Relaxed point defects in Sr4Ta2O9 (P-3c1)

Each is one defect in a periodic cell, named by the atoms that it adds and removes. Nearby atoms may have rearranged, and its site needn't be the most stable one. Unless it was free, the lattice is the bulk crystal's, which may come from another functional.

N in place of one O atom (NO53Sr24Ta12, charge +3), loosely relaxed in r2SCAN:
90
Lattice="8.8568 5.1135 0 0 10.227 0 0 0 15.1678" pbc="T T T"
O 1.561 0.992 0.702
O 0.365 8.436 0.659
Sr 5.834 3.608 0.827
Sr 0.302 3.397 0.901
Sr 2.908 8.326 0.886
O 1.365 5.607 1.326
O 4.299 6.249 1.325
O 3.392 3.447 1.385
Ta 0.16 10.154 1.389
Ta 2.989 5.116 2.265
O 7.224 9.102 2.354
O 4.26 9.683 2.373
O 6.268 11.973 2.361
O 7.478 4.509 2.622
O 8.808 6.648 2.791
Sr 0.001 7.067 2.898
O 1.306 9.499 2.903
Sr 2.752 1.589 2.953
Sr 6.088 6.782 2.984
Ta 5.917 10.261 3.077
O 2.093 3.912 3.722
O 2.31 6.504 3.714
O 4.434 5.05 3.766
Ta 8.787 5.194 4.344
Sr 8.602 8.601 4.589
Sr 3.119 8.731 4.597
O 5.652 8.72 4.618
O 7.333 10.799 4.614
O 4.68 11.218 4.612
Sr 5.958 13.437 4.573
O 8.647 13.657 5.022
O 7.272 6.021 5.094
O 1.39 0.915 5.19
Ta 2.928 5.139 5.285
Ta 5.873 10.25 6.068
O 4.166 3.984 6.194
O 1.307 4.61 6.186
O 3.254 6.799 6.202
Sr 8.793 11.821 6.606
Sr 3.047 1.762 6.75
Sr 5.742 6.954 6.708
O 6.226 11.955 6.843
O 7.179 9.106 6.863
O 4.219 9.697 6.859
Sr 0.204 3.47 8.313
Sr 5.707 3.554 8.332
O 8.459 13.666 8.331
O 7.606 6.321 8.366
Sr 2.843 8.362 8.37
O 1.624 10.707 8.61
O 2.715 3.454 8.913
O 4.519 5.733 8.885
O 1.663 6.157 8.888
Ta 8.733 5.077 9.175
Ta 2.967 5.125 9.848
O 7.544 9.562 9.949
O 5.714 11.948 9.944
O 4.539 9.152 9.96
Sr 8.704 11.96 10.346
Sr 6.052 6.866 10.422
Sr 2.916 11.806 10.528
O 7.422 4.665 10.683
Ta 5.919 10.223 10.705
O 0.227 1.535 10.928
O 1.071 9.004 10.898
O 3.559 3.751 11.393
O 1.478 5.289 11.386
O 3.875 6.292 11.411
Ta 0.225 10.244 12.13
Sr 3.315 8.615 12.22
O 6.086 8.66 12.22
Sr 8.643 8.826 12.201
O 4.629 10.873 12.211
O 7.241 11.092 12.226
Sr 5.854 13.353 12.197
Ta 2.935 5.074 12.879
O 1.795 10.636 12.968
O 7.935 14.199 13.386
N 7.557 5.371 13.651
Ta 5.969 10.207 13.729
O 1.676 3.93 13.776
O 4.512 4.505 13.813
O 2.625 6.765 13.782
Sr 0.179 6.541 14.347
Sr 5.424 6.767 14.28
Sr 3.19 1.97 14.361
O 4.572 9.145 14.459
O 7.584 9.53 14.467
O 5.749 11.924 14.481
O 7.621 5.654 15.087

N in place of one O atom (NO53Sr24Ta12, atomic moments summing to 0.7 μB), loosely relaxed in r2SCAN:
90
Lattice="8.8568 5.1135 0 0 10.227 0 0 0 15.1678" pbc="T T T"
Sr 2.955 8.534 0.432
Sr 8.853 8.521 0.434
Sr 5.907 13.626 0.421
O 1.04 1.353 1.38
O 3.609 3.539 1.365
O 1.249 5.346 1.38
O 7.108 5.331 1.407
O 4 6.493 1.39
O 0.651 8.623 1.378
O 6.559 8.628 1.394
O 4.214 10.464 1.373
O 6.961 11.582 1.39
Ta 2.954 5.124 2.239
Ta 5.909 10.222 2.25
Ta 8.847 15.321 2.231
Sr 2.989 1.738 2.968
Sr 0.002 6.801 3.015
Sr 5.91 6.809 3.028
O 2.207 3.853 3.771
O 4.412 5.101 3.777
O 2.23 6.39 3.783
O 8.144 6.391 3.798
O 5.174 8.955 3.792
O 7.371 10.22 3.791
N 1.447 10.251 3.809
O 5.174 11.487 3.785
O 8.14 14.053 3.789
Sr 5.909 13.632 4.547
Sr 0.001 3.413 4.573
Sr 2.98 8.505 4.598
Ta 2.953 5.106 5.317
Ta 5.908 10.224 5.329
Ta 8.838 5.125 5.364
O 0.621 1.597 6.233
O 3.984 3.726 6.169
O 1.247 4.893 6.18
O 7.09 4.882 6.175
O 3.619 6.688 6.188
O 1.036 8.866 6.204
O 6.962 8.871 6.196
O 4.213 9.979 6.206
O 6.555 11.818 6.185
Sr 2.949 11.911 7.137
Sr 5.911 6.826 7.152
Sr 8.845 11.925 7.151
Sr 0.001 3.41 8.027
Sr 5.889 3.412 8.001
Sr 2.951 8.508 8.032
O 2.301 3.517 8.966
O 4.652 5.346 8.971
O 1.892 6.467 8.969
O 7.807 6.478 8.983
O 5.244 8.634 8.982
O 1.702 10.443 8.979
O 7.605 10.455 8.975
O 4.851 11.586 8.971
O 8.186 13.751 8.978
Ta 2.949 5.108 9.83
Ta 8.852 5.109 9.839
Ta 5.9 10.228 9.836
Sr 2.95 1.704 10.594
Sr 5.899 6.816 10.605
Sr 8.854 11.929 10.601
O 0.734 1.263 11.378
O 3.684 3.845 11.367
O 1.484 5.105 11.367
O 7.391 5.117 11.38
O 3.673 6.383 11.366
O 0.725 8.954 11.377
O 6.632 8.956 11.376
O 4.437 10.23 11.375
O 6.636 11.49 11.374
Sr 2.95 8.525 12.148
Sr 8.852 8.517 12.148
Sr 5.904 13.633 12.14
Ta 2.95 5.114 12.906
Ta 8.853 5.112 12.915
Ta 5.904 10.222 12.913
O 1.898 3.753 13.767
O 4.655 4.885 13.764
O 2.298 6.704 13.768
O 8.199 6.701 13.778
O 4.852 8.862 13.773
O 1.702 9.998 13.775
O 7.608 9.995 13.775
O 5.249 11.817 13.768
O 7.804 13.975 13.774
Sr 2.95 1.708 14.707
Sr 0.004 6.812 14.727
Sr 5.898 6.811 14.74

N in place of one O atom (NO53Sr24Ta12, charge +2, atomic moments summing to 0.8 μB), loosely relaxed in r2SCAN:
90
Lattice="8.8568 5.1135 0 0 10.227 0 0 0 15.1678" pbc="T T T"
Sr 8.843 8.611 0.347
Sr 2.976 8.464 0.392
Sr 5.847 13.578 0.355
O 1.052 1.369 1.325
O 1.319 5.337 1.34
O 0.557 8.635 1.252
O 3.608 3.449 1.423
O 7.034 5.313 1.389
O 4.065 6.445 1.398
O 6.563 8.615 1.421
O 4.147 10.423 1.42
O 6.929 11.565 1.378
Ta 8.806 5.146 1.975
Ta 3.006 5.09 2.234
Ta 5.877 10.21 2.241
Sr 0.044 6.662 2.876
Sr 2.955 11.926 3.013
Sr 5.918 6.828 3.059
O 2.21 3.82 3.777
O 4.452 5.069 3.774
O 8.314 6.209 3.772
O 2.257 6.364 3.764
O 5.136 8.964 3.799
N 0.882 9.558 3.768
O 7.352 10.22 3.777
O 5.159 11.514 3.784
O 8.539 13.957 3.908
Sr 8.843 8.537 4.568
Sr 5.957 13.625 4.558
Sr 3 8.443 4.687
Ta 2.962 5.069 5.316
Ta 5.903 10.239 5.331
Ta 0.005 0.074 5.6
O 4.057 3.727 6.143
O 0.736 1.661 6.237
O 1.26 4.845 6.168
O 7.103 4.953 6.207
O 3.587 6.67 6.187
O 6.944 8.856 6.165
O 4.193 10.019 6.188
O 6.58 11.832 6.169
O 1.058 8.946 6.362
Sr 0.015 6.765 7.183
Sr 5.823 6.89 7.232
Sr 3.051 11.973 7.243
Sr 0.015 3.418 8.08
Sr 5.926 3.441 8.072
Sr 2.919 8.556 8.146
O 2.315 3.527 8.976
O 4.655 5.364 8.974
O 1.888 6.472 8.965
O 7.796 6.473 8.955
O 5.239 8.661 8.991
O 1.698 10.507 8.993
O 7.611 10.466 8.971
O 4.872 11.624 9.002
O 8.224 13.766 8.963
Ta 2.952 5.123 9.839
Ta 8.85 5.13 9.851
Ta 5.913 10.247 9.853
Sr 2.948 1.722 10.637
Sr 0.005 6.829 10.6
Sr 5.894 6.829 10.619
O 0.725 1.278 11.392
O 3.687 3.864 11.368
O 1.483 5.118 11.369
O 7.39 5.133 11.371
O 3.673 6.395 11.369
O 0.726 8.967 11.378
O 6.627 8.965 11.38
O 4.438 10.24 11.384
O 6.652 11.493 11.384
Sr 5.903 3.415 12.116
Sr 2.948 8.531 12.144
Sr 8.851 8.533 12.13
Ta 2.95 5.115 12.902
Ta 8.85 5.127 12.909
Ta 5.893 10.222 12.909
O 1.896 3.752 13.76
O 4.648 4.871 13.769
O 2.306 6.71 13.769
O 8.221 6.711 13.81
O 4.841 8.871 13.787
O 1.682 9.976 13.794
O 7.602 9.994 13.774
O 5.245 11.821 13.762
O 7.771 14.012 13.769
Sr 8.842 11.961 14.593
Sr 5.892 6.808 14.687
Sr 2.946 11.917 14.654

N in place of one O atom (NO53Sr24Ta12, charge +1), loosely relaxed in r2SCAN:
90
Lattice="8.8568 5.1135 0 0 10.227 0 0 0 15.1678" pbc="T T T"
N 8.692 6.365 0.24
O 6.103 8.457 0.674
O 4.311 10.852 0.68
O 7.319 11.156 0.669
Sr 3.136 8.345 0.839
Sr 8.838 8.895 0.764
Sr 5.738 13.429 0.804
O 4.288 6.119 1.339
O 3.231 3.403 1.366
O 1.415 5.702 1.357
Ta 5.897 10.17 1.46
O 8.587 6.534 1.677
Ta 2.98 5.074 2.276
O 1.647 9.466 2.391
O 7.506 14.107 2.356
Sr 5.948 7.066 2.916
O 7.367 9.545 2.929
Sr 3.164 11.709 2.949
O 5.736 11.699 2.928
Sr 8.617 11.802 2.947
O 4.697 9.259 2.953
Ta 0.001 10.087 3.046
O 2.267 3.766 3.819
O 4.467 5.169 3.808
O 2.172 6.368 3.8
O 7.595 5.887 4.39
O 1.238 0.877 4.506
Ta 5.918 10.208 4.467
O 0.094 8.727 4.595
Sr 2.752 8.681 4.633
Sr 6.154 13.733 4.623
Sr 8.835 8.328 4.692
O 6.204 8.485 5.186
O 4.285 10.841 5.185
O 7.298 11.307 5.163
Ta 2.962 5.13 5.295
Ta 0.022 0.081 6.037
O 4.203 3.947 6.201
O 1.316 4.667 6.206
O 3.346 6.796 6.196
Sr 2.821 1.944 6.711
Sr 5.772 6.629 6.738
Sr 0.28 6.874 6.708
O 0.049 1.807 6.828
O 7.289 4.425 6.758
O 1.483 9.416 6.846
O 7.427 11.163 8.245
O 5.862 8.531 8.254
O 4.379 11.175 8.275
Sr 5.73 3.434 8.458
Sr 0.047 3.616 8.504
Sr 3.07 8.509 8.509
O 4.606 5.621 8.939
O 2.502 3.519 8.953
O 1.738 6.423 8.976
Ta 5.91 10.286 9.006
Ta 2.953 5.182 9.837
O 1.641 9.793 10.105
O 7.472 14.394 10.05
O 8.561 6.923 10.167
Sr 5.923 7.136 10.517
O 4.623 9.445 10.493
O 7.243 9.58 10.465
Sr 3.196 11.831 10.524
O 5.829 11.79 10.493
Sr 8.581 11.862 10.523
Ta 8.842 5.168 10.892
O 3.759 3.901 11.323
O 1.441 5.076 11.343
O 3.644 6.456 11.354
Ta 5.877 10.25 12.01
Sr 8.721 8.401 12.184
O 0.201 8.702 12.216
Sr 6.169 13.686 12.241
Sr 2.769 8.718 12.254
O 1.115 1.027 12.536
O 7.42 5.746 12.485
O 6.049 8.51 12.748
O 7.347 11.206 12.729
O 4.307 11.004 12.756
Ta 2.938 5.077 12.861
O 1.563 4.079 13.814
O 4.454 4.358 13.818
O 2.848 6.733 13.826
Ta 8.828 15.319 13.945
Sr 2.802 1.879 14.346
Sr 5.693 6.586 14.282
Sr 0.218 6.932 14.27
O 7.502 14.034 14.45
O 1.555 9.274 14.474

One interstitial Ag atom (AgO54Sr24Ta12, net moment 1 μB), relaxed in r2SCAN with the lattice free:
91
Lattice="-0.055 -10.2439 -0.5845 8.8375 -5.0686 -1.1239 -1.4545 0.873 15.8565" pbc="T T T"
Sr 5.957 -6.802 -0.411
O 6.606 -11.902 0.046
Sr 0.032 -6.9 0.043
Sr 2.986 -1.74 0.124
O 7.06 -8.965 0.212
O 7.309 -4.793 0.22
O 4.305 -10.065 0.454
O 1.246 -9.039 0.611
O 3.643 -6.809 0.576
O 4.176 -3.894 0.668
O 1.37 -4.894 0.886
Ta 6.091 -10.375 1.038
O 0.658 -1.708 1.081
Ta 0.153 -10.355 1.439
Ta 3.127 -5.241 1.521
Sr 6.167 -3.639 2.171
Sr 3.211 -8.735 2.257
O 7.753 -10.492 2.373
O 8.169 -6.442 2.47
O 5.502 -11.763 2.618
O 5.563 -9.192 2.823
Sr 0.276 -3.509 2.769
O 1.707 -10.634 2.886
O -0.319 -9.07 3.046
O 2.449 -6.518 3.044
O 4.753 -5.462 2.965
O 2.671 -3.918 3.223
Sr 3.349 -12.125 3.979
Ta 6.495 -10.583 4.01
Sr 6.284 -7.133 4.01
Sr 0.447 -7.104 4.088
Ta 3.409 -5.377 4.511
O 7.765 -11.86 4.853
O 7.613 -5.309 5.013
Ta 0.329 -0.244 5.024
O 7.215 -9.152 5.092
O 5.211 -11.195 5.264
O 4.373 -6.726 5.445
O 1.056 -9.09 5.518
Sr 6.372 -13.728 5.642
O 4.127 -3.994 5.634
O 1.846 -5.636 5.688
O 1.238 -1.684 5.935
Ag 3.682 -9.016 5.951
Sr 0.713 -3.823 6.85
Sr 6.61 -10.502 7.215
Sr 1.027 -7.377 7.271
Sr 3.967 -5.601 7.699
O 5.901 -12.741 7.996
O 6.245 -5.313 8.328
Sr 0.753 -0.538 8.258
O 5.445 -9.248 8.808
O -0.38 -8.798 8.79
Ta 6.889 -14.153 8.852
O 2.548 -3.881 8.852
O 3.01 -7.491 8.97
O 0.272 -5.492 8.961
O 2.611 -10.373 9.103
O 0.005 -2.689 9.132
Sr 3.932 -12.481 9.515
Sr 6.936 -7.371 9.63
Ta 3.824 -9.058 9.766
Ta 1.051 -4.03 10.051
O 7.692 -12.928 10.326
Sr 0.958 -7.4 10.512
O 5.55 -4.019 10.933
O 4.45 -10.587 11.123
O 5.042 -8.018 11.159
Sr 6.917 -10.77 11.264
O 1.782 -5.399 11.405
O 2.002 -2.861 11.436
O 2.617 -8.78 11.461
O -0.343 -3.971 11.607
Ta 7.155 -14.312 11.85
Sr 1.336 -10.897 11.766
O -1.006 -0.212 11.816
Sr 4.148 -5.828 11.874
Ta 4.225 -9.215 12.737
O 6.59 -12.784 12.822
Ta 1.263 -4.142 13.054
O 6.006 -9.625 13.298
O 6.208 -5.451 13.266
O 3.125 -10.525 13.581
O 0.067 -9.533 13.621
O 3.828 -7.609 13.687
O 3.025 -4.448 13.705
Sr 4.334 -12.712 13.903
O 0.241 -5.511 13.887
Sr 7.312 -7.588 13.952
O 0.758 -2.554 13.974
Sr 1.475 -7.649 14.555
